Relaxed structures from a DFT study of an adlayer of N(CH3)2 on Si-terminated Mo3Si(110)

They can include metastable forms and reference structures, such as a clean host or a free molecule. Learned potentials proposed many of the starting structures, and made any amorphous part.

A slab (C16H48Mo48N8Si24), relaxed in rev-vdW-DF2 with the first 32 atoms held:
144
Lattice="11.9807 0 0 -3.9936 11.2955 0 0 0 25" pbc="T T F"
Si 5.99 0 6
Si 9.984 1.412 6
Si 1.997 2.824 6
Si 5.99 4.236 6
Si -1.997 5.648 6
Si 1.997 7.06 6
Si 5.99 8.472 6
Si -1.997 9.884 6
Mo 0.499 0.706 6.865
Mo 3.494 0.706 6.865
Mo -0.499 3.53 6.865
Mo 8.486 3.53 6.865
Mo 4.493 6.354 6.865
Mo 7.488 6.354 6.865
Mo 0.499 9.178 6.865
Mo 3.494 9.178 6.865
Mo 7.987 0.706 7.729
Mo 5.99 2.118 7.729
Mo 3.994 3.53 7.729
Mo 1.997 4.942 7.729
Mo 0 6.354 7.729
Mo -1.997 7.766 7.729
Mo 7.987 9.178 7.729
Mo 5.99 10.589 7.729
Mo 1.498 2.118 8.594
Mo 10.483 2.118 8.594
Mo 6.489 4.942 8.594
Mo 9.485 4.942 8.594
Mo 2.496 7.766 8.594
Mo 5.491 7.766 8.594
Mo -1.498 10.589 8.594
Mo 1.498 10.589 8.594
Si 3.985 1.408 9.431
Si 7.996 2.828 9.431
Si -0.007 4.25 9.447
Si 3.997 5.658 9.435
Si 7.988 7.045 9.431
Si -0.001 8.486 9.43
Si 3.99 9.874 9.434
Si -3.986 11.282 9.447
Mo 9.453 0.636 10.313
Mo 6.532 0.766 10.305
Mo 5.447 3.472 10.305
Mo 2.526 3.6 10.314
Mo 1.434 6.318 10.328
Mo -1.459 6.424 10.327
Mo -2.535 9.108 10.326
Mo 6.552 9.214 10.328
Mo 0 2.119 11.117
Mo 3.994 7.766 11.137
Mo 1.996 0.721 11.154
Mo 9.983 3.517 11.153
Mo 7.959 4.925 11.158
Mo 5.977 6.356 11.166
Mo 2.009 9.177 11.164
Mo 0.026 10.607 11.157
Mo 4.436 2.068 11.989
Mo 7.543 2.17 11.989
Mo 3.55 4.998 11.991
Mo 4.436 10.534 11.99
Mo 0.447 4.884 12.06
Mo 8.336 7.664 12.052
Mo -0.349 7.868 12.051
Mo 7.539 10.649 12.057
Si 6.012 0.088 12.823
Si 9.909 1.385 12.809
Si 2.071 2.853 12.811
Si 5.966 4.146 12.827
Si -1.95 5.65 12.753
Si -2.045 9.882 12.752
Si 2.042 6.966 12.882
Si 5.947 8.568 12.883
H 7.566 6.507 13.98
H -0.74 7.58 13.983
H 8.731 7.956 13.98
H 0.421 9.031 13.986
H 0.509 4.826 14.178
H 7.48 10.721 14.184
H 0.548 0.899 14.276
H -0.549 3.352 14.262
N 9.579 6.024 14.447
N -1.595 9.509 14.446
N 10.444 1.275 14.498
N 1.533 2.974 14.501
H 5.429 6.291 14.54
C 8.478 6.934 14.452
C -0.491 8.603 14.455
H 2.651 9.24 14.51
N 5.875 0.164 14.589
N 6.093 4.079 14.595
N 2.319 7.176 14.627
N 5.676 8.369 14.63
H 3.788 0.036 14.699
C 11.604 0.453 14.671
C 0.373 3.797 14.663
H 8.178 4.222 14.717
H 7.931 0.46 14.843
H 4.035 3.784 14.84
H 2.316 5.136 15.129
H 5.653 10.416 15.109
C 5.492 7.097 15.279
C 2.52 8.454 15.261
C 4.662 0.082 15.36
C 7.016 0.386 15.444
C 4.946 3.867 15.446
C 7.301 4.176 15.373
H 2.908 1.762 15.487
H 9.053 2.482 15.465
H 8.2 7.259 15.464
H -0.216 8.279 15.469
C 2.199 6.117 15.603
C 5.773 9.442 15.595
H 11.74 0.203 15.733
C 9.909 1.85 15.709
C 2.056 2.403 15.72
H 0.23 4.05 15.723
C -1.785 5.738 15.726
H -0.715 6 15.743
H -3.29 9.541 15.73
C -2.219 9.796 15.722
H 4.576 7.087 15.885
H 3.405 8.435 15.912
H 1.675 8.729 15.923
H 4.582 0.956 16.032
H 6.893 1.317 16.029
H 5.067 2.943 16.044
H 10.1 4.677 16.014
H 7.3 5.073 16.024
H 6.315 6.874 15.987
H 0.658 10.486 16.02
H -2.117 10.855 16.014
H 7.384 3.308 16.053
H 1.23 6.151 16.147
H 6.737 9.42 16.149
H 10.653 2.474 16.241
H 4.817 4.7 16.165
H 3.146 10.856 16.174
H 1.303 1.791 16.252
H 9.57 1.071 16.422
H 2.397 3.185 16.428
H 2.982 6.21 16.378
H 4.984 9.351 16.364
H 9.704 6.332 16.513
H -1.737 9.195 16.511

A slab (C18H54Mo48N9Si24), relaxed in rev-vdW-DF2 with the first 32 atoms held:
153
Lattice="11.9807 0 0 -3.9936 11.2955 0 0 0 25" pbc="T T F"
Si 5.99 0 6
Si 9.984 1.412 6
Si 1.997 2.824 6
Si 5.99 4.236 6
Si -1.997 5.648 6
Si 1.997 7.06 6
Si 5.99 8.472 6
Si -1.997 9.884 6
Mo 0.499 0.706 6.865
Mo 3.494 0.706 6.865
Mo -0.499 3.53 6.865
Mo 8.486 3.53 6.865
Mo 4.493 6.354 6.865
Mo 7.488 6.354 6.865
Mo 0.499 9.178 6.865
Mo 3.494 9.178 6.865
Mo 7.987 0.706 7.729
Mo 5.99 2.118 7.729
Mo 3.994 3.53 7.729
Mo 1.997 4.942 7.729
Mo 0 6.354 7.729
Mo -1.997 7.766 7.729
Mo 7.987 9.178 7.729
Mo 5.99 10.589 7.729
Mo 1.498 2.118 8.594
Mo 10.483 2.118 8.594
Mo 6.489 4.942 8.594
Mo 9.485 4.942 8.594
Mo 2.496 7.766 8.594
Mo 5.491 7.766 8.594
Mo -1.498 10.589 8.594
Mo 1.498 10.589 8.594
Si 3.99 1.429 9.414
Si 7.97 2.823 9.438
Si 0.02 4.245 9.441
Si 7.99 7.066 9.409
Si 0.014 8.473 9.438
Si 3.973 9.864 9.445
Si 7.972 11.267 9.419
Si 4.01 5.646 9.454
Mo 9.421 0.647 10.301
Mo 6.503 0.78 10.329
Mo -1.431 6.424 10.306
Mo -2.542 9.117 10.299
Mo 6.526 9.208 10.31
Mo 5.455 3.481 10.395
Mo 2.575 3.615 10.367
Mo 1.495 6.283 10.351
Mo 1.997 0.693 11.092
Mo -0.042 2.095 11.06
Mo 9.992 3.535 11.123
Mo 8.031 4.975 11.078
Mo 0.029 10.595 11.147
Mo 5.974 6.382 11.162
Mo 3.951 7.729 11.211
Mo 1.999 9.171 11.173
Mo 8.378 7.668 12.03
Mo -0.395 7.878 12.024
Mo 4.406 10.525 11.992
Mo 4.389 1.95 12.067
Mo 7.603 2.195 12.054
Mo 0.438 4.88 12.066
Mo 7.541 10.676 12.052
Mo 3.628 4.968 12.242
Si 1.847 2.703 12.675
Si -2.087 9.891 12.718
Si 9.929 1.36 12.782
Si 6.223 4.452 12.782
Si -1.924 5.681 12.768
Si 5.969 8.599 12.846
Si 6.026 0.061 12.896
Si 1.942 6.933 12.954
H 0.466 0.635 13.809
H 5.303 2.623 13.773
H 8.761 3.539 13.84
H 0.359 9.244 13.806
H 3.597 2.008 14.038
H 7.57 6.548 13.953
H 8.821 7.917 13.977
H 7.279 10.509 14.022
H 7.531 2.165 14.086
H -0.714 7.769 14.122
N 3.867 4.164 14.176
H 0.641 4.679 14.196
C 4.328 2.834 14.321
H -0.635 3.388 14.26
C 11.591 0.26 14.407
N 1.365 2.679 14.373
C 7.885 3.207 14.422
C 8.489 6.922 14.448
C -0.462 8.838 14.43
N -1.614 9.693 14.437
N 10.505 1.18 14.488
N 6.825 4.171 14.454
N 9.537 5.954 14.464
H 5.492 6.37 14.476
H 3.446 8.758 14.538
C 0.362 3.671 14.636
N 5.784 8.425 14.615
N 5.933 0.098 14.703
N 1.94 7.301 14.716
H 8.009 0.24 14.897
H -0.145 11.289 14.954
H 2.207 0.945 15.19
C 5.578 7.152 15.24
C 2.679 8.419 15.246
H 5.668 10.454 15.169
H 0.236 6.223 15.322
H 11.968 0.002 15.397
H 4.596 2.567 15.351
H 8.229 2.983 15.436
C 3.303 4.693 15.4
H 3.432 5.775 15.438
H -0.058 8.725 15.436
C 4.766 0.055 15.548
C 7.109 0.221 15.526
C 1.789 1.904 15.518
H 2.235 4.491 15.472
H 8.206 7.249 15.457
H 2.009 9.259 15.458
H 8.558 9.48 15.537
C 5.784 9.465 15.619
H 0.305 3.875 15.719
C 1.099 6.738 15.748
C -2.347 9.614 15.692
C 10.174 1.635 15.832
C 6.378 4.353 15.825
H -1.286 4.773 15.761
C 9.894 5.509 15.791
H 4.66 7.15 15.846
H 10.188 2.729 15.928
H 5.487 4.961 15.899
H 6.396 6.905 15.939
H 7.064 1.149 16.135
H 2.546 2.413 16.145
H 4.723 0.937 16.22
H 9.196 1.278 16.191
H 0.934 1.689 16.177
H 3.161 8.143 16.204
H 6.706 9.447 16.241
H 0.794 10.476 16.235
H 3.208 10.683 16.248
H 6.166 3.379 16.312
H 3.765 4.229 16.29
H 9.04 5.039 16.314
H -2.007 8.742 16.275
H 4.945 9.319 16.322
H -2.193 10.505 16.332
H 7.164 4.84 16.43
H 1.639 6.038 16.415
H -1.745 6.351 16.428
H 0.719 7.524 16.425
H 10.923 1.248 16.54

A slab (C18H54Mo48N9Si24), relaxed in rev-vdW-DF2 with the first 32 atoms held:
153
Lattice="11.9807 0 0 -3.9936 11.2955 0 0 0 25" pbc="T T F"
Si 5.99 0 6
Si 9.984 1.412 6
Si 1.997 2.824 6
Si 5.99 4.236 6
Si -1.997 5.648 6
Si 1.997 7.06 6
Si 5.99 8.472 6
Si -1.997 9.884 6
Mo 0.499 0.706 6.865
Mo 3.494 0.706 6.865
Mo -0.499 3.53 6.865
Mo 8.486 3.53 6.865
Mo 4.493 6.354 6.865
Mo 7.488 6.354 6.865
Mo 0.499 9.178 6.865
Mo 3.494 9.178 6.865
Mo 7.987 0.706 7.729
Mo 5.99 2.118 7.729
Mo 3.994 3.53 7.729
Mo 1.997 4.942 7.729
Mo 0 6.354 7.729
Mo -1.997 7.766 7.729
Mo 7.987 9.178 7.729
Mo 5.99 10.589 7.729
Mo 1.498 2.118 8.594
Mo 10.483 2.118 8.594
Mo 6.489 4.942 8.594
Mo 9.485 4.942 8.594
Mo 2.496 7.766 8.594
Mo 5.491 7.766 8.594
Mo -1.498 10.589 8.594
Mo 1.498 10.589 8.594
Si 4.013 1.433 9.413
Si 7.975 2.826 9.448
Si 0.007 4.247 9.435
Si 4.024 5.652 9.447
Si 7.98 7.058 9.423
Si 0.01 8.484 9.434
Si 3.987 9.868 9.444
Si 7.973 11.268 9.426
Mo 9.441 0.642 10.304
Mo 6.524 0.782 10.332
Mo 2.554 3.595 10.313
Mo 1.482 6.298 10.32
Mo -1.445 6.431 10.3
Mo -2.538 9.117 10.302
Mo 6.538 9.205 10.329
Mo 5.474 3.493 10.443
Mo 1.995 0.701 11.096
Mo -0.024 2.105 11.078
Mo 9.997 3.542 11.117
Mo 8.011 4.966 11.109
Mo 0.035 10.611 11.147
Mo 5.992 6.361 11.212
Mo 3.971 7.738 11.194
Mo 2.014 9.181 11.154
Mo 4.366 1.941 12.047
Mo 0.464 4.894 12.036
Mo 3.541 4.976 12.048
Mo 8.388 7.669 12.045
Mo -0.387 7.881 12.007
Mo 4.439 10.528 11.998
Mo 7.602 2.196 12.051
Mo 7.566 10.668 12.057
Si 1.89 2.751 12.712
Si -2.052 9.897 12.729
Si 9.945 1.343 12.796
Si -1.883 5.683 12.757
Si 6.048 0.059 12.882
Si 1.945 6.986 12.893
Si 5.981 8.566 12.904
Si 6.073 4.497 13.016
H 8.683 3.609 13.444
H 0.526 0.729 13.841
H 3.758 2.112 13.913
H 7.664 6.597 13.915
H 8.926 7.964 13.95
H 0.402 9.222 13.872
N 4.42 4.199 13.967
H 7.382 10.569 14.039
H -0.675 7.743 14.096
H 0.621 4.723 14.182
H 7.797 2.252 14.31
H 5.535 2.412 14.349
C 11.661 0.331 14.429
N 1.494 2.807 14.449
C 4.521 2.818 14.403
C 8.113 3.336 14.358
H -0.553 3.375 14.449
C 8.583 6.972 14.418
H 3.387 8.968 14.364
N -1.588 9.663 14.448
N 10.537 1.208 14.51
N 9.608 5.984 14.453
C -0.438 8.801 14.455
N 7.015 4.224 14.556
N 2.009 7.403 14.63
N 5.945 0.089 14.682
C 0.446 3.751 14.724
H 3.753 6.042 14.747
N 5.891 8.437 14.703
H 5.951 6.361 14.833
H 8.009 0.279 14.911
H -0.136 11.269 14.886
H 2.69 4.652 15.018
C 3.732 4.983 14.996
H 5.629 10.493 15.031
H 8.847 3.399 15.168
C 2.79 8.491 15.151
H 2.411 1.132 15.329
H 0.054 0.077 15.421
H 4.189 2.715 15.44
H 0.494 6.16 15.381
H 8.29 7.303 15.418
C 4.761 0.05 15.502
C 7.099 0.274 15.522
C 5.852 7.234 15.482
H -0.067 8.636 15.47
C 1.857 2.031 15.613
H 2.129 9.24 15.608
H 8.587 9.502 15.563
C 5.787 9.569 15.592
C 1.349 6.739 15.725
C -2.317 9.651 15.706
H 0.466 4.036 15.79
H -1.379 4.708 15.804
C -1.955 5.634 15.792
C 10.166 1.563 15.875
H 9.086 1.626 16.023
C 6.646 4.21 15.966
H 4.16 4.823 16.001
H 3.458 8.134 15.954
H 7.028 1.228 16.087
H 4.916 7.146 16.061
H 4.704 0.942 16.159
H 0.964 1.709 16.173
H 10.607 2.521 16.214
H 5.946 4.998 16.239
H 6.663 7.205 16.24
H 6.693 9.671 16.23
H 0.777 10.479 16.197
H 2.471 2.617 16.332
H 6.215 3.244 16.298
H 2.025 6.074 16.304
H -1.347 6.425 16.276
H -1.969 8.815 16.336
H 4.942 9.448 16.294
H -2.167 10.577 16.297
H 3.198 10.772 16.284
H 9.144 5.476 16.439
H 0.978 7.479 16.462
H 10.533 0.785 16.566
H 7.554 4.362 16.576

A slab (C18H54Mo48N9Si24), relaxed in rev-vdW-DF2 with the first 32 atoms held:
153
Lattice="11.9807 0 0 -3.9936 11.2955 0 0 0 25" pbc="T T F"
Si 5.99 0 6
Si 9.984 1.412 6
Si 1.997 2.824 6
Si 5.99 4.236 6
Si -1.997 5.648 6
Si 1.997 7.06 6
Si 5.99 8.472 6
Si -1.997 9.884 6
Mo 0.499 0.706 6.865
Mo 3.494 0.706 6.865
Mo -0.499 3.53 6.865
Mo 8.486 3.53 6.865
Mo 4.493 6.354 6.865
Mo 7.488 6.354 6.865
Mo 0.499 9.178 6.865
Mo 3.494 9.178 6.865
Mo 7.987 0.706 7.729
Mo 5.99 2.118 7.729
Mo 3.994 3.53 7.729
Mo 1.997 4.942 7.729
Mo 0 6.354 7.729
Mo -1.997 7.766 7.729
Mo 7.987 9.178 7.729
Mo 5.99 10.589 7.729
Mo 1.498 2.118 8.594
Mo 10.483 2.118 8.594
Mo 6.489 4.942 8.594
Mo 9.485 4.942 8.594
Mo 2.496 7.766 8.594
Mo 5.491 7.766 8.594
Mo -1.498 10.589 8.594
Mo 1.498 10.589 8.594
Si 3.988 1.431 9.417
Si 7.971 2.829 9.441
Si 0.017 4.238 9.444
Si 7.987 7.063 9.411
Si 0.012 8.459 9.45
Si 3.972 9.868 9.444
Si 7.971 11.276 9.41
Si 4.011 5.648 9.45
Mo 9.416 0.663 10.303
Mo 6.501 0.779 10.329
Mo -1.429 6.404 10.323
Mo -2.533 9.123 10.295
Mo 6.519 9.233 10.289
Mo 5.454 3.48 10.402
Mo 2.57 3.622 10.365
Mo 1.493 6.278 10.352
Mo 1.998 0.682 11.085
Mo -0.051 2.092 11.062
Mo 8.035 4.98 11.087
Mo 5.981 6.395 11.145
Mo 0.025 10.587 11.143
Mo 9.987 3.544 11.154
Mo 3.948 7.731 11.206
Mo 1.989 9.166 11.169
Mo 8.445 7.706 11.959
Mo -0.447 7.857 12.043
Mo 4.41 10.525 11.986
Mo 7.557 10.681 12.025
Mo 4.395 1.935 12.071
Mo 7.609 2.194 12.059
Mo 0.399 4.886 12.068
Mo 3.631 4.982 12.236
Si 1.857 2.701 12.641
Si 9.928 1.339 12.811
Si 6.206 4.481 12.777
Si 6.007 8.605 12.773
Si -2.092 9.878 12.776
Si 6.038 0.035 12.9
Si -2.019 5.729 12.882
Si 1.925 6.941 12.942
H 0.504 0.647 13.842
H 5.279 2.641 13.778
H 8.629 3.378 13.762
H 0.425 9.347 13.81
H 3.573 2.012 13.991
H 7.309 2.073 14.039
H 7.345 10.485 13.979
H -0.577 3.448 14.066
H 0.71 4.747 14.134
H -0.662 7.899 14.128
N 3.839 4.172 14.176
N 1.384 2.725 14.332
C 4.296 2.84 14.31
C 11.631 0.228 14.404
C 7.742 3.091 14.369
N 6.764 4.118 14.443
N 10.516 1.113 14.517
C 0.384 3.725 14.529
H 5.019 6.47 14.527
H 8.993 7.771 14.536
N 5.971 8.343 14.512
C -0.39 8.964 14.451
N -1.526 9.838 14.489
H 3.492 8.624 14.557
N 6.048 0.017 14.71
N 9.618 5.758 14.655
H 6.775 6.407 14.714
N 1.893 7.272 14.711
H 8.139 0.134 14.821
C 5.883 6.986 14.982
H 3.976 0.082 15.058
H 2.284 1.056 15.176
H 5.722 10.316 15.16
H 4.529 2.548 15.341
H 10.071 3.815 15.312
H 0.094 6.314 15.26
C 9.213 6.992 15.286
C 2.835 8.178 15.316
H 8.11 2.84 15.364
C 3.297 4.704 15.411
H 0.03 8.822 15.447
H 7.997 11.221 15.387
C 7.263 0.097 15.483
C 1.785 1.976 15.496
H 2.218 4.564 15.473
H 3.492 5.775 15.5
C 4.921 0.07 15.609
H 0.229 3.927 15.598
C 5.906 9.321 15.571
C 9.856 4.801 15.706
C 1 6.733 15.713
C 6.338 4.321 15.818
H 2.297 8.983 15.845
H -3.17 9.45 15.823
C -2.161 9.887 15.804
C 10.221 1.452 15.902
H 5.458 4.943 15.89
H 8.312 6.853 15.912
H 9.198 1.798 16.044
H -1.972 7.359 15.962
H 7.251 1.004 16.124
H 0.911 1.696 16.104
H 5.769 6.978 16.078
H 3.464 7.667 16.076
H 2.473 2.522 16.168
H 6.835 9.342 16.18
H 3.386 10.539 16.174
H -2.222 10.905 16.215
H 4.984 0.96 16.273
H 10.897 2.225 16.316
H 6.113 3.355 16.312
H 3.726 4.191 16.289
H 1.475 5.961 16.348
H 5.083 9.093 16.27
H 0.915 10.495 16.298
H 8.975 4.717 16.369
H 7.134 4.803 16.411
H -1.288 5.116 16.37
H 0.692 7.521 16.428
H 10.335 0.557 16.54
H -1.557 9.311 16.521

A slab (C18H54Mo48N9Si24), relaxed in rev-vdW-DF2 with the first 32 atoms held:
153
Lattice="11.9807 0 0 -3.9936 11.2955 0 0 0 25" pbc="T T F"
Si 5.99 0 6
Si 9.984 1.412 6
Si 1.997 2.824 6
Si 5.99 4.236 6
Si -1.997 5.648 6
Si 1.997 7.06 6
Si 5.99 8.472 6
Si -1.997 9.884 6
Mo 0.499 0.706 6.865
Mo 3.494 0.706 6.865
Mo -0.499 3.53 6.865
Mo 8.486 3.53 6.865
Mo 4.493 6.354 6.865
Mo 7.488 6.354 6.865
Mo 0.499 9.178 6.865
Mo 3.494 9.178 6.865
Mo 7.987 0.706 7.729
Mo 5.99 2.118 7.729
Mo 3.994 3.53 7.729
Mo 1.997 4.942 7.729
Mo 0 6.354 7.729
Mo -1.997 7.766 7.729
Mo 7.987 9.178 7.729
Mo 5.99 10.589 7.729
Mo 1.498 2.118 8.594
Mo 10.483 2.118 8.594
Mo 6.489 4.942 8.594
Mo 9.485 4.942 8.594
Mo 2.496 7.766 8.594
Mo 5.491 7.766 8.594
Mo -1.498 10.589 8.594
Mo 1.498 10.589 8.594
Si 0.01 0.006 9.43
Si 7.992 2.819 9.444
Si 0.012 4.221 9.449
Si 3.974 5.631 9.42
Si 8 7.067 9.418
Si 3.996 9.894 9.418
Si 3.981 1.407 9.464
Si -0.006 8.474 9.453
Mo 9.444 0.643 10.309
Mo 6.509 0.768 10.333
Mo 5.444 3.487 10.307
Mo 1.455 6.287 10.327
Mo -1.444 6.383 10.312
Mo -2.542 9.1 10.33
Mo 6.542 9.242 10.297
Mo 2.531 3.568 10.393
Mo 1.984 0.688 11.147
Mo 8.017 4.941 11.114
Mo 6.017 6.37 11.087
Mo 3.992 7.787 11.08
Mo 1.989 9.2 11.127
Mo 0.008 2.105 11.166
Mo 9.999 3.508 11.171
Mo -0.016 10.583 11.202
Mo 7.529 2.18 12.031
Mo 4.367 10.509 12.007
Mo 7.552 10.685 12.042
Mo 4.514 2.025 12.057
Mo 0.38 4.84 12.059
Mo 3.623 5.154 12.057
Mo 8.391 7.635 12.08
Mo -0.457 7.805 12.051
Si 5.952 8.432 12.722
Si 6.094 4.254 12.758
Si 2.038 7.104 12.761
Si -2.055 9.743 12.824
Si 5.99 0.062 12.895
Si 9.866 1.28 12.873
Si 2.188 3.087 12.902
Si -1.948 5.657 12.867
H 1.913 0.562 13.889
H 3.757 4.799 13.945
H 4.487 6.537 13.913
H 7.035 10.286 13.894
N 3.305 2.122 14.037
H 8.85 7.412 14.027
H 0.224 9.123 13.98
H -0.147 2.176 14.089
N 1.032 3.89 14.104
H -0.35 7.383 14.068
H 4.686 10.56 14.071
H 8.096 3.89 14.21
H 3.385 9.267 14.211
H 0.297 0.265 14.406
H 7.065 2.108 14.434
H 9.656 3.138 14.421
N 5.854 4.972 14.412
C 4.554 5.543 14.394
N 1.736 7.704 14.438
N 5.394 8.566 14.429
C 2.727 0.888 14.542
C 0.381 8.152 14.496
H 3.497 0.108 14.552
N 10.222 0.811 14.638
N 9.665 5.247 14.585
H 7.655 8.705 14.553
N -2.281 9.3 14.61
C 4.378 9.586 14.566
C 7.284 11.145 14.607
N 6.005 0.304 14.693
C 8.658 8.317 14.701
C 0.197 2.928 14.795
C 9.035 3.967 14.782
H 2.226 5.474 14.764
H 4.784 3.375 14.889
C 1.42 4.853 15.121
C 6.937 1.292 15.174
C 3.998 2.698 15.2
H -0.664 3.43 15.247
H 0.568 5.505 15.347
H 7.917 0.85 15.373
H 4.138 5.608 15.409
H 6.553 7.198 15.505
H 0.018 8.252 15.529
H 0.97 9.979 15.527
H 2.335 1.042 15.562
H 0.768 2.446 15.612
H 3.401 7.293 15.635
H 4.286 9.909 15.617
H 7.351 10.586 15.556
C 6.414 4.791 15.746
H -1.334 6.763 15.679
C 2.355 7.565 15.741
H 8.67 7.818 15.682
C 5.869 8.028 15.686
H 4.477 1.883 15.753
H 8.821 3.816 15.849
C -1.846 5.811 15.835
C 1.566 10.833 15.829
H 3.296 3.196 15.89
H 7.324 5.391 15.897
C -1.933 9.768 15.946
C 10.015 1.214 16.024
H 6.657 3.746 15.974
H -0.961 10.259 15.982
H 6.566 1.749 16.113
H 9.273 2.001 16.141
H 1.719 4.348 16.061
H 5.044 7.647 16.314
H 2.329 8.513 16.297
H 6.398 8.787 16.304
H -1.15 5.139 16.378
H 1.859 6.81 16.382
H -2.673 10.469 16.386
H 2.416 10.466 16.439
H 4.949 0.158 16.522
H 10.95 1.565 16.5
H 5.677 5.123 16.497
H 9.291 5.998 16.533
H 9.669 0.341 16.618
H -1.882 8.902 16.634

A slab (C20H60Mo48N10Si24), relaxed in rev-vdW-DF2 with the first 32 atoms held:
162
Lattice="11.9807 0 0 -3.9936 11.2955 0 0 0 25" pbc="T T F"
Si 5.99 0 6
Si 9.984 1.412 6
Si 1.997 2.824 6
Si 5.99 4.236 6
Si -1.997 5.648 6
Si 1.997 7.06 6
Si 5.99 8.472 6
Si -1.997 9.884 6
Mo 0.499 0.706 6.865
Mo 3.494 0.706 6.865
Mo -0.499 3.53 6.865
Mo 8.486 3.53 6.865
Mo 4.493 6.354 6.865
Mo 7.488 6.354 6.865
Mo 0.499 9.178 6.865
Mo 3.494 9.178 6.865
Mo 7.987 0.706 7.729
Mo 5.99 2.118 7.729
Mo 3.994 3.53 7.729
Mo 1.997 4.942 7.729
Mo 0 6.354 7.729
Mo -1.997 7.766 7.729
Mo 7.987 9.178 7.729
Mo 5.99 10.589 7.729
Mo 1.498 2.118 8.594
Mo 10.483 2.118 8.594
Mo 6.489 4.942 8.594
Mo 9.485 4.942 8.594
Mo 2.496 7.766 8.594
Mo 5.491 7.766 8.594
Mo -1.498 10.589 8.594
Mo 1.498 10.589 8.594
Si 3.99 1.424 9.405
Si 3.996 5.639 9.447
Si 7.983 7.072 9.404
Si -3.991 11.287 9.447
Si 8.006 2.821 9.45
Si -0.027 4.222 9.46
Si 0.019 8.469 9.45
Si 3.967 9.87 9.46
Mo 9.485 0.66 10.316
Mo 5.426 3.468 10.287
Mo 2.513 3.582 10.323
Mo 1.498 6.307 10.316
Mo -2.562 9.116 10.287
Mo 6.506 9.23 10.323
Mo 6.508 0.74 10.351
Mo -1.479 6.388 10.351
Mo 1.981 0.72 11.141
Mo 7.981 4.965 11.064
Mo 5.974 6.368 11.14
Mo -0.006 10.613 11.063
Mo -0.027 2.109 11.185
Mo 3.966 7.757 11.185
Mo 9.986 3.535 11.268
Mo 1.998 9.183 11.269
Mo 4.342 2.044 12.032
Mo 7.569 2.172 11.98
Mo 0.536 4.846 11.98
Mo 8.334 7.691 12.032
Mo -0.419 7.82 11.98
Mo 4.529 10.495 11.98
Mo 3.535 5.016 12.062
Mo 7.528 10.664 12.062
Si 6.079 4.219 12.676
Si -1.911 9.864 12.677
Si 1.966 2.818 12.948
Si 5.958 8.466 12.948
Si 9.909 1.217 12.976
Si 1.921 6.864 12.975
Si 6.054 0.444 13.057
Si -1.934 6.092 13.058
N 9.983 4.311 13.456
N 1.992 9.957 13.456
H 4.792 2.697 13.769
H 8.773 8.341 13.772
H 0.418 0.475 14.005
H -0.36 3.064 14.016
H 8.291 3.102 13.973
H 3.619 4.464 14.049
H 0.027 4.83 13.976
H 4.415 6.127 14.003
H 0.3 8.749 13.974
H 3.627 8.71 14.017
H 7.609 10.108 14.049
H 4.016 10.474 13.977
H 3.637 1.261 14.115
H 7.624 6.9 14.121
C -0.763 4.056 14.196
H 8.083 4.848 14.206
C 3.225 9.701 14.197
H 0.091 10.495 14.204
C 8.805 4.029 14.289
C 0.813 9.677 14.289
N 5.738 4.53 14.411
N -2.254 10.171 14.412
C 4.517 1.831 14.476
C 4.443 5.131 14.488
C 8.504 7.473 14.478
C -3.548 10.774 14.489
N 5.648 1.027 14.751
N 9.845 1.383 14.8
N 1.873 2.71 14.815
N -2.343 6.673 14.751
N 1.854 7.028 14.799
N 5.863 8.362 14.817
H 7.755 1.157 14.863
H -0.235 6.802 14.86
H 1.751 4.809 15.035
H 5.741 10.462 15.027
H 2.277 0.675 15.224
H 6.264 6.329 15.24
H -0.158 1.849 15.349
H 4.195 2.45 15.32
H 9.089 3.901 15.341
H -0.91 4.208 15.271
H 8.182 8.092 15.323
H 1.096 9.55 15.341
H 3.076 9.853 15.272
H 3.83 7.496 15.351
C 8.609 1.257 15.532
H 6.75 3.029 15.496
H 4.112 5.253 15.522
C 0.618 6.902 15.53
H -1.236 8.675 15.496
H 8.102 10.895 15.523
C 1.77 3.896 15.637
C 5.757 9.552 15.633
C 2.074 1.607 15.746
C 6.24 3.981 15.662
C -1.752 9.623 15.663
C 10.851 1.665 15.793
C 2.859 7.31 15.794
C 6.061 7.265 15.754
C 5.683 0.606 16.141
C 9.675 6.251 16.141
H 8.645 0.401 16.231
H 8.436 2.147 16.172
H 6.931 4.67 16.184
H 0.653 6.044 16.228
H 0.444 7.791 16.172
H -1.066 10.316 16.188
H 0.875 3.855 16.293
H 2.635 3.964 16.333
H 4.859 9.515 16.285
H 6.619 9.623 16.333
H 4.782 0.038 16.448
H 1.205 1.46 16.412
H 2.914 1.814 16.44
H 10.573 2.557 16.398
H 5.404 3.793 16.358
H -1.433 5.628 16.363
H 8.774 5.684 16.45
H 5.19 7.123 16.419
H 6.898 7.476 16.449
H 2.579 8.2 16.4
H -2.588 9.429 16.356
H 2.563 11.28 16.367
H 10.926 0.834 16.527
H 2.933 6.477 16.526
H 5.738 1.493 16.802
H -2.247 7.137 16.803
